Relaxed structures from a DFT study of these cases:
- tetrakis(ethylmethylamido)hafnium adsorbed on a full inhibitor layer of acetic acid (bound by AcOH + OH* → C2H3O2* + H2O; 6.7 per nm²) on amorphous HfO2 with 6.7 OH per nm²
- the reaction [C2H3O2]* + Hf(NEtMe)4 → NEtMe* + [C2H3O2]Hf(NEtMe)3* (Hf(NEtMe)4 = tetrakis(ethylmethylamido)hafnium) at a full inhibitor layer of acetic acid (bound by AcOH + OH* → C2H3O2* + H2O; 6.7 per nm²) on amorphous HfO2 with 6.7 OH per nm²
- tetrakis(ethylmethylamido)hafnium adsorbed on a full inhibitor layer of acetic acid (bound by AcOH + OH* → C2H3O2* + H2O; 6.7 per nm²), less one molecule per cell, on amorphous HfO2 with 6.7 OH per nm²
- the reaction Hf(NEtMe)4 → HfC12H32N4(H)* (in which the surface's O-H bond parts, with what it took from the surface in brackets; Hf(NEtMe)4 = tetrakis(ethylmethylamido)hafnium) at a full inhibitor layer of acetic acid (bound by AcOH + OH* → C2H3O2* + H2O; 6.7 per nm²), less one molecule per cell, on amorphous HfO2 with 6.7 OH per nm²
- the reaction O-H* + Hf(NEtMe)4 → O-Hf(NEtMe)3* + HNEtMe (Hf(NEtMe)4 = tetrakis(ethylmethylamido)hafnium) at a full inhibitor layer of acetic acid (bound by AcOH + OH* → C2H3O2* + H2O; 6.7 per nm²), less one molecule per cell, on amorphous HfO2 with 6.7 OH per nm²
- the reaction [C2H3O2]* + Hf(NEtMe)4 → NEtMe* + [C2H3O2]Hf(NEtMe)3* (Hf(NEtMe)4 = tetrakis(ethylmethylamido)hafnium) at a full inhibitor layer of acetic acid (bound by AcOH + OH* → C2H3O2* + H2O; 6.7 per nm²), less one molecule per cell, on amorphous HfO2 with 6.7 OH per nm²

They can include metastable forms and reference structures, such as a clean host or a free molecule. Learned potentials proposed many of the starting structures, and made any amorphous part.

A slab (C16H30Hf28O71), relaxed in r2SCAN+rVV10 with the first 49 atoms held:
145
Lattice="11.0452 0 0 -0.3012 10.8186 0 0 0 30" pbc="T T F"
H 3.936 6.808 6
O 4.147 7.473 6.655
H 0.503 1.544 7.021
H 2.618 3.776 7.005
O 1.034 0.885 7.479
O 1.971 3.436 7.627
H 6.892 8.544 7.691
O 1.544 9.102 7.87
O 9.528 8.735 8.066
Hf 3.057 7.979 8.209
H 4.377 10.627 8.22
O 2.018 6.307 8.3
O 4.565 9.685 8.312
O 6.901 8.257 8.61
Hf -0.088 9.996 8.559
O 10.165 4.413 8.75
Hf 2.333 1.742 8.914
O 4.261 1.958 8.916
Hf 1.026 4.792 8.981
H 6.879 6.044 8.958
O 9.872 0.572 9.287
O 6.962 5.309 9.578
O 7.571 2.533 9.751
Hf 8.725 8.243 9.782
O 1.72 0.124 9.932
Hf 5.617 9.168 10.042
O 1.548 3.061 10.13
Hf 8.717 4.309 10.109
O 3.958 7.954 10.117
Hf 5.618 2.347 10.356
O 9.403 6.454 10.389
O 10.53 9.066 10.431
O 5.564 0.263 10.567
Hf 8.797 1.012 10.78
O 7.66 9.826 10.836
O 0.983 5.385 10.872
O 5.046 4.194 10.951
O 6.887 7.56 10.973
O 9.74 2.813 11.216
Hf 6.206 5.764 11.69
O 1.466 8.172 11.661
Hf 0.733 10.249 11.7
Hf -0.152 6.857 11.828
Hf 0.517 3.438 11.92
O 7.726 4.499 11.956
O 4.279 2.079 12.061
O 6.846 1.814 12.203
Hf 3.387 7.977 12.179
O 5.192 9.052 12.168
O 9.963 0.154 12.211
O 0.989 1.48 12.33
O 4.174 6.108 12.338
O 10.296 5.021 12.57
O 2.808 10.176 12.559
Hf 5.178 0.302 12.674
Hf 4.025 3.999 12.7
O 9.4 8.083 12.788
Hf 7.4 8.681 12.772
O 2.132 3.856 13.303
O 6.771 6.818 13.452
O 6.674 10.45 13.514
Hf 7.379 3.123 13.657
O 5.633 4.102 13.749
O 0.411 9.864 13.698
Hf 10.674 1.022 13.921
O 0.443 6.824 13.896
O 10.902 3.082 14.164
O 3.033 8.142 14.221
O 8.746 1.685 14.262
Hf 10.258 5.096 14.535
O 4.279 0.472 14.552
Hf 2.221 10.067 14.65
O 8.264 4.653 14.768
Hf 10.151 8.594 14.9
O 7.932 8.714 14.863
O 1.475 1.112 15.052
Hf 7.883 0.079 15.248
Hf 1.718 3.106 15.2
O 6.504 1.809 15.308
O 9.597 10.54 15.294
O 3.548 5.598 15.354
Hf 7.434 6.646 15.373
O 9.446 6.727 15.403
Hf 1.92 6.828 15.354
O 0.901 4.956 15.671
O 1.047 8.631 15.811
O 3.63 2.97 15.961
O 5.638 7.754 16.005
O 5.73 9.976 16.134
Hf 4.866 1.347 16.302
O 6.267 5.177 16.571
C 5.475 8.825 16.636
O 3.006 10.505 16.697
H 8.35 3.063 16.772
Hf 3.988 4.83 17.058
O 9.673 8.665 17.104
O 0.94 2.769 17.22
C 6.591 4.125 17.233
O 8.103 0.42 17.38
O 2.491 6.618 17.44
O 7.879 7.343 17.381
C 7.991 3.75 17.542
H 0.671 0.097 17.649
O 5.605 3.389 17.562
H 8.623 4.636 17.575
C 2.759 0.243 17.747
C 8.859 8.039 17.813
O 6.046 0.911 18.098
O 0.353 6.531 18.055
H 4.161 8.048 18.114
C 5.003 8.734 18.053
O 3.353 1.224 18.221
C 1.402 3.316 18.248
O 2.45 4.04 18.249
H 1.13 9.443 18.166
C 7.259 0.651 18.295
C 1.18 10.524 18.275
C 1.52 6.664 18.359
H 8.008 3.256 18.509
H 4.773 9.7 18.488
H 5.829 8.263 18.595
O 4.681 5.716 18.814
H 1.332 0.033 19.303
C 8.993 8.102 19.309
H 10.95 2.403 19.47
O 6.742 5.198 19.514
C 0.692 3.149 19.552
H 9.838 8.723 19.598
C 7.727 0.624 19.722
C 5.651 5.724 19.685
H 9.123 7.086 19.682
H 8.07 8.489 19.745
H 8.782 0.372 19.787
H 0.252 4.113 19.822
C 1.973 6.892 19.77
H 2.647 7.748 19.823
H 2.545 6.023 20.096
H 7.535 1.599 20.175
H 1.41 2.877 20.326
H 6.828 10.718 20.278
H 1.109 7.046 20.413
H 4.994 7.471 20.746
C 5.333 6.458 20.967
H 4.513 5.955 21.483
H 6.207 6.486 21.613

A slab (C26H60Hf29N4O70), relaxed in r2SCAN+rVV10 with the first 49 atoms held:
189
Lattice="11.0452 0 0 -0.3012 10.8186 0 0 0 35" pbc="T T F"
H 3.936 6.808 6
O 4.147 7.473 6.655
H 0.503 1.544 7.021
H 2.618 3.776 7.005
O 1.034 0.885 7.479
O 1.971 3.436 7.627
H 6.892 8.544 7.691
O 1.544 9.102 7.869
O 9.528 8.735 8.066
Hf 3.057 7.979 8.209
H 4.377 10.627 8.22
O 2.018 6.307 8.3
O 4.565 9.685 8.311
O 6.901 8.257 8.61
Hf -0.088 9.996 8.559
O 10.165 4.413 8.75
Hf 2.333 1.742 8.914
O 4.261 1.958 8.916
Hf 1.026 4.792 8.981
H 6.879 6.044 8.958
O 9.872 0.572 9.287
O 6.962 5.309 9.578
O 7.571 2.533 9.751
Hf 8.725 8.243 9.782
O 1.72 0.124 9.932
Hf 5.617 9.168 10.042
O 1.548 3.061 10.13
Hf 8.717 4.309 10.109
O 3.958 7.954 10.117
Hf 5.618 2.347 10.356
O 9.403 6.454 10.389
O 10.53 9.066 10.431
O 5.564 0.263 10.567
Hf 8.797 1.012 10.78
O 7.66 9.826 10.836
O 0.983 5.385 10.872
O 5.046 4.194 10.951
O 6.887 7.56 10.973
O 9.74 2.813 11.216
Hf 6.206 5.764 11.69
O 1.466 8.172 11.661
Hf 0.733 10.249 11.7
Hf -0.152 6.857 11.828
Hf 0.517 3.438 11.92
O 7.726 4.499 11.956
O 4.279 2.079 12.061
O 6.846 1.814 12.203
Hf 3.387 7.977 12.179
O 5.192 9.052 12.168
O 9.966 0.183 12.222
O 0.995 1.499 12.335
O 4.169 6.109 12.339
O 2.794 10.156 12.541
O 10.307 5.008 12.578
Hf 5.206 0.304 12.66
Hf 4.005 3.995 12.676
O 9.396 8.088 12.786
Hf 7.397 8.694 12.773
O 2.137 3.872 13.357
O 6.753 6.841 13.449
O 6.686 10.464 13.52
Hf 7.348 3.124 13.687
O 5.596 4.117 13.737
O 0.393 9.897 13.686
Hf 10.714 1.053 13.943
O 0.44 6.806 13.901
O 8.769 1.718 14.249
O 3.004 8.097 14.229
O 10.956 3.096 14.259
O 4.291 0.376 14.515
Hf 10.241 5.085 14.551
Hf 2.203 10.042 14.62
O 8.25 4.669 14.725
Hf 10.123 8.607 14.878
O 7.928 8.746 14.866
O 1.55 1.163 15.059
Hf 7.92 0.126 15.246
O 6.486 1.818 15.278
Hf 1.769 3.177 15.297
O 9.618 10.569 15.305
Hf 7.425 6.64 15.354
O 9.438 6.734 15.398
Hf 1.864 6.837 15.404
O 3.398 5.511 15.522
O 0.831 4.995 15.775
O 0.983 8.664 15.758
O 3.792 2.874 16.029
O 5.632 7.854 16.017
O 5.788 10.058 16.193
Hf 4.882 1.174 16.257
O 6.241 5.215 16.405
C 5.635 8.879 16.712
O 3.036 10.309 16.652
H 9.95 4.217 17.039
Hf 4.336 4.668 16.98
H 6.839 4.707 16.975
H 8.474 3.24 17.055
O 9.664 8.66 17.103
O 8.151 0.542 17.384
O 1.23 2.728 17.363
O 7.87 7.332 17.381
C 9.023 4.02 17.587
H 8.458 4.954 17.619
O 2.017 7.076 17.562
C 2.831 0.036 17.727
H 0.748 0.118 17.791
C 8.804 8.088 17.811
O 6.129 1.227 18.033
H 1.078 9.319 17.993
O 3.484 0.982 18.204
C 5.516 8.842 18.202
C 7.318 0.878 18.274
O 2.77 4.016 18.303
O 3.979 6.294 18.265
C 1.246 10.357 18.271
C 1.841 3.158 18.38
H 10.39 6.135 18.379
C 2.88 6.902 18.456
H 4.67 9.448 18.533
O 5.555 3.915 18.563
H 5.452 7.827 18.57
H 6.411 9.312 18.606
H 0.575 5.021 18.891
H 10.131 2.843 18.973
C 9.357 3.624 19.015
C 10.748 5.575 19.256
C 8.858 8.331 19.295
H 1.202 10.524 19.346
H 8.482 3.151 19.461
H 8.918 9.403 19.478
C 7.732 0.801 19.716
H 0.832 1.803 19.697
C 1.476 2.675 19.749
H 9.772 7.892 19.693
H 8.813 0.795 19.814
C 5.951 4.074 19.766
C 2.635 7.429 19.829
H 7.999 7.899 19.809
N 9.749 4.73 19.867
H 1.711 7.995 19.889
H 0.058 6.298 19.991
O 6.89 4.844 20.054
H 3.486 8.033 20.146
H 7.029 10.695 20.14
H 7.305 1.62 20.292
H 2.389 2.443 20.294
H 0.943 3.469 20.281
H 4.929 2.326 20.442
H 2.588 6.577 20.511
C 5.217 3.305 20.825
H 5.802 6.869 20.889
H 4.297 3.856 21.041
H 9.99 2.414 21.388
Hf 8.556 5.163 21.553
H 5.805 3.23 21.738
H -0.1 8.102 21.768
C 5.949 7.123 21.944
H 6.117 8.22 21.988
H 1.182 6.002 22.099
H 0.256 4.512 22.335
H 3.816 7.381 22.324
H 9.268 8.129 22.314
H 9.022 1.326 22.403
C 9.512 2.313 22.364
N 10.131 6.251 22.359
N 7.114 6.419 22.436
C 10.246 7.685 22.523
N 8.553 3.381 22.564
C 0.325 5.56 22.642
H 4.426 5.752 22.671
C 4.663 6.819 22.72
H 10.312 2.302 23.119
H 7.22 2.21 23.691
H 0.592 5.566 23.708
C 7.743 3.181 23.759
H 6.965 3.951 23.78
C 7.375 6.752 23.828
H 4.757 7.092 23.771
C 10.73 8.154 23.895
H 7.418 7.844 23.99
H 10.695 9.245 23.953
H 8.337 6.34 24.139
H 0.715 7.848 24.086
H 6.616 6.355 24.515
H 10.103 7.751 24.693
C 8.526 3.229 25.069
H 9.091 4.162 25.136
H 9.229 2.4 25.152
H 7.848 3.174 25.923

A slab (C26H60Hf29N4O70), relaxed in r2SCAN+rVV10 with the first 49 atoms held:
189
Lattice="11.0452 0 0 -0.3012 10.8186 0 0 0 35" pbc="T T F"
H 3.936 6.808 6
O 4.147 7.473 6.655
H 0.503 1.544 7.021
H 2.618 3.776 7.005
O 1.034 0.885 7.479
O 1.971 3.436 7.627
H 6.892 8.544 7.691
O 1.544 9.102 7.869
O 9.528 8.735 8.066
Hf 3.057 7.979 8.209
H 4.377 10.627 8.22
O 2.018 6.307 8.3
O 4.565 9.685 8.311
O 6.901 8.257 8.61
Hf -0.088 9.996 8.559
O 10.165 4.413 8.75
Hf 2.333 1.742 8.914
O 4.261 1.958 8.916
Hf 1.026 4.792 8.981
H 6.879 6.044 8.958
O 9.872 0.572 9.287
O 6.962 5.309 9.578
O 7.571 2.533 9.751
Hf 8.725 8.243 9.782
O 1.72 0.124 9.932
Hf 5.617 9.168 10.042
O 1.548 3.061 10.13
Hf 8.717 4.309 10.109
O 3.958 7.954 10.117
Hf 5.618 2.347 10.356
O 9.403 6.454 10.389
O 10.53 9.066 10.431
O 5.564 0.263 10.567
Hf 8.797 1.012 10.78
O 7.66 9.826 10.836
O 0.983 5.385 10.872
O 5.046 4.194 10.951
O 6.887 7.56 10.973
O 9.74 2.813 11.216
Hf 6.206 5.764 11.69
O 1.466 8.172 11.661
Hf 0.733 10.249 11.7
Hf -0.152 6.857 11.828
Hf 0.517 3.438 11.92
O 7.726 4.499 11.956
O 4.279 2.079 12.061
O 6.846 1.814 12.203
Hf 3.387 7.977 12.179
O 5.192 9.052 12.168
O 9.971 0.182 12.217
O 0.999 1.498 12.328
O 4.172 6.11 12.336
O 2.791 10.153 12.536
O 10.297 5.011 12.573
Hf 5.215 0.306 12.659
Hf 4.012 3.997 12.675
O 9.395 8.089 12.784
Hf 7.397 8.683 12.777
O 2.142 3.888 13.349
O 6.765 6.827 13.463
O 6.692 10.457 13.511
Hf 7.343 3.12 13.695
O 5.599 4.142 13.744
O 0.391 9.896 13.685
Hf 10.718 1.054 13.936
O 0.426 6.81 13.903
O 8.773 1.719 14.233
O -0.087 3.099 14.232
O 2.997 8.091 14.228
O 4.292 0.36 14.507
Hf 10.225 5.082 14.544
Hf 2.201 10.04 14.615
O 8.248 4.639 14.799
Hf 10.119 8.608 14.874
O 7.928 8.744 14.87
O 1.561 1.172 15.039
Hf 7.921 0.13 15.231
O 6.459 1.81 15.206
Hf 1.767 3.189 15.283
O 9.617 10.57 15.295
Hf 7.413 6.634 15.383
O 9.423 6.732 15.401
Hf 1.844 6.839 15.403
O 3.381 5.52 15.555
O 0.803 4.986 15.764
O 0.984 8.671 15.76
O 5.629 7.884 15.996
O 3.786 2.9 16.055
Hf 4.87 1.196 16.235
O 5.816 10.084 16.24
O 6.249 5.239 16.552
O 3.03 10.334 16.642
C 5.61 8.893 16.717
Hf 4.299 4.699 17.043
O 9.668 8.681 17.09
O 8.168 0.712 17.314
O 1.154 2.714 17.313
H 6.792 4.918 17.288
O 7.86 7.377 17.388
O 1.824 6.989 17.571
C 2.852 0.04 17.738
H 0.768 0.054 17.816
C 8.774 8.17 17.801
O 6.144 1.408 17.946
H 10.261 5.61 17.949
H 1.149 9.289 18.063
O 3.514 0.981 18.212
C 7.357 1.138 18.183
C 5.356 8.818 18.187
C 1.724 3.18 18.335
O 2.651 4.04 18.278
O 3.823 6.331 18.285
C 1.287 10.339 18.311
H 4.286 8.943 18.364
C 2.654 6.786 18.49
H 5.658 7.856 18.586
O 5.408 4.054 18.744
H 5.862 9.634 18.696
H 8.84 3.831 18.912
H 8.034 5.402 19.038
C 10.174 5.5 19.033
C 8.717 8.579 19.245
H 8.18 9.53 19.287
C 8.87 4.81 19.43
H 0 4.94 19.372
H 1.24 10.534 19.38
H 10.228 6.491 19.484
C 7.823 1.3 19.594
H 9.719 8.763 19.629
H 8.879 1.062 19.685
H 0.341 2.237 19.673
C 1.332 2.681 19.686
H 7.632 2.319 19.937
C 2.274 7.133 19.892
H 8.175 7.865 19.864
H 2.068 1.925 19.966
C 5.463 4.169 20.018
H 1.211 7.336 19.973
H 7.238 0.64 20.241
H 4.904 2.11 20.231
H 2.839 8.018 20.196
H 1.386 3.482 20.42
O 5.888 5.205 20.57
H 2.574 6.33 20.567
C 4.978 3.01 20.837
N 8.674 4.648 20.856
H 4.919 7.236 20.892
H 5.394 8.932 20.898
H 9.564 2.726 20.97
H 3.984 3.265 21.215
H 10.642 4.037 21.438
C 9.594 3.708 21.459
C 5.308 8.03 21.532
H 5.625 2.878 21.705
H 7.441 9.58 21.683
H 10.597 5.996 21.964
N 6.629 7.652 22.008
H 10.451 8.441 22.127
Hf 7.439 5.718 22.169
H 3.379 8.767 22.24
H 9.346 3.554 22.512
C 7.323 8.834 22.49
C 4.3 8.336 22.644
H 0.995 7.881 22.678
C -0.075 7.874 22.904
H 8.313 8.578 22.855
H 4.617 5.264 22.958
C 10.456 6.432 22.955
H 4.035 7.431 23.193
N 9.063 6.275 23.329
H 6.79 9.344 23.306
H 4.7 9.054 23.36
N 6.477 4.566 23.572
H 0.052 5.864 23.653
H 4.56 3.731 23.814
C 5.051 4.721 23.807
H -0.21 8.397 23.852
H 8.166 3.559 24.295
H 6.671 2.609 24.36
C 7.092 3.62 24.478
C 8.838 6.637 24.718
H 9 7.705 24.921
H 7.81 6.408 25.007
C 4.696 5.457 25.096
H 5.158 6.447 25.106
H 3.614 5.582 25.185
H 9.509 6.077 25.39
H 6.968 3.899 25.533
H 5.038 4.913 25.977

A slab (C14H28Hf28O70), relaxed in r2SCAN+rVV10 with the first 49 atoms held:
140
Lattice="11.0452 0 0 -0.3012 10.8186 0 0 0 30" pbc="T T F"
H 3.936 6.808 6
O 4.147 7.473 6.655
H 0.503 1.544 7.021
H 2.618 3.776 7.005
O 1.034 0.885 7.479
O 1.971 3.436 7.627
H 6.892 8.544 7.691
O 1.544 9.102 7.87
O 9.528 8.735 8.066
Hf 3.057 7.979 8.209
H 4.377 10.627 8.22
O 2.018 6.307 8.3
O 4.565 9.685 8.312
O 6.901 8.257 8.61
Hf -0.088 9.996 8.559
O 10.165 4.413 8.75
Hf 2.333 1.742 8.914
O 4.261 1.958 8.916
Hf 1.026 4.792 8.981
H 6.879 6.044 8.958
O 9.872 0.572 9.287
O 6.962 5.309 9.578
O 7.571 2.533 9.751
Hf 8.725 8.243 9.782
O 1.72 0.124 9.932
Hf 5.617 9.168 10.042
O 1.548 3.061 10.13
Hf 8.717 4.309 10.109
O 3.958 7.954 10.117
Hf 5.618 2.347 10.356
O 9.403 6.454 10.389
O 10.53 9.066 10.431
O 5.564 0.263 10.567
Hf 8.797 1.012 10.78
O 7.66 9.826 10.836
O 0.983 5.385 10.872
O 5.046 4.194 10.951
O 6.887 7.56 10.973
O 9.74 2.813 11.216
Hf 6.206 5.764 11.69
O 1.466 8.172 11.661
Hf 0.733 10.249 11.7
Hf -0.152 6.857 11.828
Hf 0.517 3.438 11.92
O 7.726 4.499 11.956
O 4.279 2.079 12.061
O 6.846 1.814 12.203
Hf 3.387 7.977 12.179
O 5.192 9.052 12.168
O 9.975 0.158 12.206
O 0.998 1.487 12.327
O 4.183 6.109 12.34
O 10.296 5.02 12.573
O 2.813 10.173 12.556
Hf 5.183 0.3 12.679
Hf 4.018 3.993 12.701
O 9.402 8.09 12.787
Hf 7.394 8.682 12.774
O 2.12 3.874 13.29
O 6.78 6.814 13.456
O 6.682 10.451 13.509
Hf 7.371 3.118 13.68
O 0.416 9.88 13.685
O 5.615 4.099 13.783
Hf 10.7 1.03 13.915
O 0.451 6.821 13.887
O 8.764 1.688 14.221
O 10.93 3.087 14.187
O 3.024 8.127 14.225
Hf 10.256 5.084 14.54
O 4.318 0.412 14.566
Hf 2.234 10.075 14.638
O 8.281 4.632 14.789
Hf 10.142 8.607 14.86
O 7.943 8.729 14.868
O 1.51 1.13 15.039
Hf 7.919 0.101 15.228
Hf 1.739 3.13 15.208
O 6.53 1.8 15.334
O 3.439 5.543 15.261
O 9.625 10.549 15.289
Hf 7.448 6.625 15.372
O 9.46 6.73 15.389
Hf 1.879 6.855 15.356
O 0.861 4.992 15.732
O 3.718 2.857 15.772
O 1.014 8.661 15.771
O 5.665 7.813 15.989
O 5.77 10.016 16.163
Hf 4.933 1.255 16.348
O 6.3 5.231 16.509
Hf 4.336 4.652 16.689
C 5.644 8.846 16.684
O 3.035 10.41 16.704
H 6.892 4.625 17.007
O 9.733 8.611 17.119
O 1.066 2.739 17.234
O 8.234 0.45 17.33
O 7.942 7.283 17.412
O 2.167 7.002 17.532
H 0.698 0.088 17.619
C 2.787 0.15 17.747
O 5.283 3.105 17.781
C 8.956 7.935 17.823
O 2.638 4.107 18.009
H 1.099 9.395 18.116
O 6.204 0.839 18.168
O 3.412 1.104 18.245
C 1.629 3.364 18.17
O 4.104 6.126 18.191
C 5.512 8.757 18.176
C 1.182 10.472 18.249
C 7.442 0.65 18.291
C 2.999 6.711 18.421
H 5.467 7.722 18.486
H 4.644 9.325 18.514
O 7.292 3.663 18.561
H 6.387 9.224 18.624
C 6.144 3.306 18.767
C 9.23 7.856 19.306
H 1.028 10.794 19.278
H 9.548 6.838 19.548
H 0.176 2.62 19.554
C 1.07 3.237 19.555
H 10.01 8.557 19.596
H 8.923 0.045 19.713
C 8.031 0.668 19.674
C 2.699 7.075 19.843
H 8.321 1.699 19.887
H 0.836 4.231 19.942
H 1.742 7.582 19.924
H 8.314 8.04 19.868
C 5.554 3.126 20.134
H 5.054 2.159 20.18
H 1.834 2.797 20.199
H 3.499 7.708 20.228
H 4.786 3.894 20.271
H 7.297 0.357 20.416
H 2.696 6.162 20.442
H 6.313 3.225 20.906

A slab (C14H28Hf28O70), relaxed in r2SCAN+rVV10 with the first 49 atoms held:
140
Lattice="11.0452 0 0 -0.3012 10.8186 0 0 0 30" pbc="T T F"
H 3.936 6.808 6
O 4.147 7.473 6.655
H 0.503 1.544 7.021
H 2.618 3.776 7.005
O 1.034 0.885 7.479
O 1.971 3.436 7.627
H 6.892 8.544 7.691
O 1.544 9.102 7.87
O 9.528 8.735 8.066
Hf 3.057 7.979 8.209
H 4.377 10.627 8.22
O 2.018 6.307 8.3
O 4.565 9.685 8.312
O 6.901 8.257 8.61
Hf -0.088 9.996 8.559
O 10.165 4.413 8.75
Hf 2.333 1.742 8.914
O 4.261 1.958 8.916
Hf 1.026 4.792 8.981
H 6.879 6.044 8.958
O 9.872 0.572 9.287
O 6.962 5.309 9.578
O 7.571 2.533 9.751
Hf 8.725 8.243 9.782
O 1.72 0.124 9.932
Hf 5.617 9.168 10.042
O 1.548 3.061 10.13
Hf 8.717 4.309 10.109
O 3.958 7.954 10.117
Hf 5.618 2.347 10.356
O 9.403 6.454 10.389
O 10.53 9.066 10.431
O 5.564 0.263 10.567
Hf 8.797 1.012 10.78
O 7.66 9.826 10.836
O 0.983 5.385 10.872
O 5.046 4.194 10.951
O 6.887 7.56 10.973
O 9.74 2.813 11.216
Hf 6.206 5.764 11.69
O 1.466 8.172 11.661
Hf 0.733 10.249 11.7
Hf -0.152 6.857 11.828
Hf 0.517 3.438 11.92
O 7.726 4.499 11.956
O 4.279 2.079 12.061
O 6.846 1.814 12.203
Hf 3.387 7.977 12.179
O 5.192 9.052 12.168
O 9.976 0.177 12.215
O 1.001 1.497 12.329
O 4.172 6.111 12.333
O 2.799 10.161 12.546
O 10.299 5.014 12.574
Hf 5.199 0.302 12.661
Hf 4.012 3.999 12.677
O 9.395 8.093 12.785
Hf 7.391 8.681 12.781
O 2.134 3.885 13.328
O 6.76 6.824 13.468
O 6.681 10.456 13.509
Hf 7.349 3.117 13.691
O 5.605 4.132 13.738
O 0.401 9.895 13.685
Hf 10.719 1.049 13.933
O 0.431 6.819 13.899
O 8.774 1.706 14.223
O 10.956 3.096 14.224
O 3.004 8.107 14.23
O 4.3 0.373 14.532
Hf 10.233 5.082 14.543
Hf 2.208 10.048 14.63
O 8.258 4.632 14.791
Hf 10.118 8.604 14.861
O 7.928 8.744 14.871
O 1.556 1.169 15.042
Hf 7.928 0.119 15.222
O 6.479 1.818 15.248
Hf 1.77 3.182 15.258
O 9.627 10.56 15.298
Hf 7.41 6.601 15.389
O 9.423 6.731 15.382
Hf 1.852 6.846 15.391
O 3.391 5.529 15.452
O 0.817 4.998 15.756
O 0.987 8.675 15.762
O 3.778 2.891 16.002
O 5.664 7.863 16.072
O 5.805 10.071 16.217
Hf 4.893 1.204 16.26
O 6.245 5.199 16.505
O 3.032 10.364 16.684
C 5.676 8.899 16.752
Hf 4.308 4.699 16.941
O 9.694 8.613 17.122
H 6.853 4.726 17.156
O 8.2 0.639 17.292
O 1.081 2.753 17.266
O 7.92 7.26 17.41
H 0.721 0.164 17.639
O 1.954 7.044 17.575
C 2.807 0.14 17.726
C 8.925 7.924 17.824
O 6.181 1.25 18.026
O 2.539 4.182 18.141
H 1.067 9.429 18.091
C 7.403 0.994 18.203
O 3.458 1.089 18.196
C 1.567 3.386 18.242
O 3.971 6.358 18.221
C 5.582 8.877 18.248
C 1.196 10.499 18.245
O 7.457 4.113 18.545
C 2.834 6.874 18.45
O 5.25 3.812 18.626
H 5.535 7.863 18.622
H 6.466 9.381 18.643
H 4.719 9.462 18.574
C 6.404 3.952 19.179
C 9.194 7.84 19.306
H 1.075 10.807 19.282
H 9.598 6.845 19.513
C 7.97 1.089 19.59
H 0.217 2.403 19.582
C 0.944 3.211 19.593
H 9.915 8.594 19.616
H 8.528 2.026 19.652
H 8.67 0.269 19.755
H 0.441 4.142 19.863
C 2.543 7.282 19.862
H 1.624 7.856 19.929
H 8.266 7.93 19.871
H 7.183 1.091 20.339
H 1.725 3.024 20.33
H 3.384 7.844 20.269
H 2.453 6.367 20.453
C 6.396 3.948 20.685
H 5.914 4.87 21.019
H 5.791 3.119 21.054
H 7.405 3.905 21.087
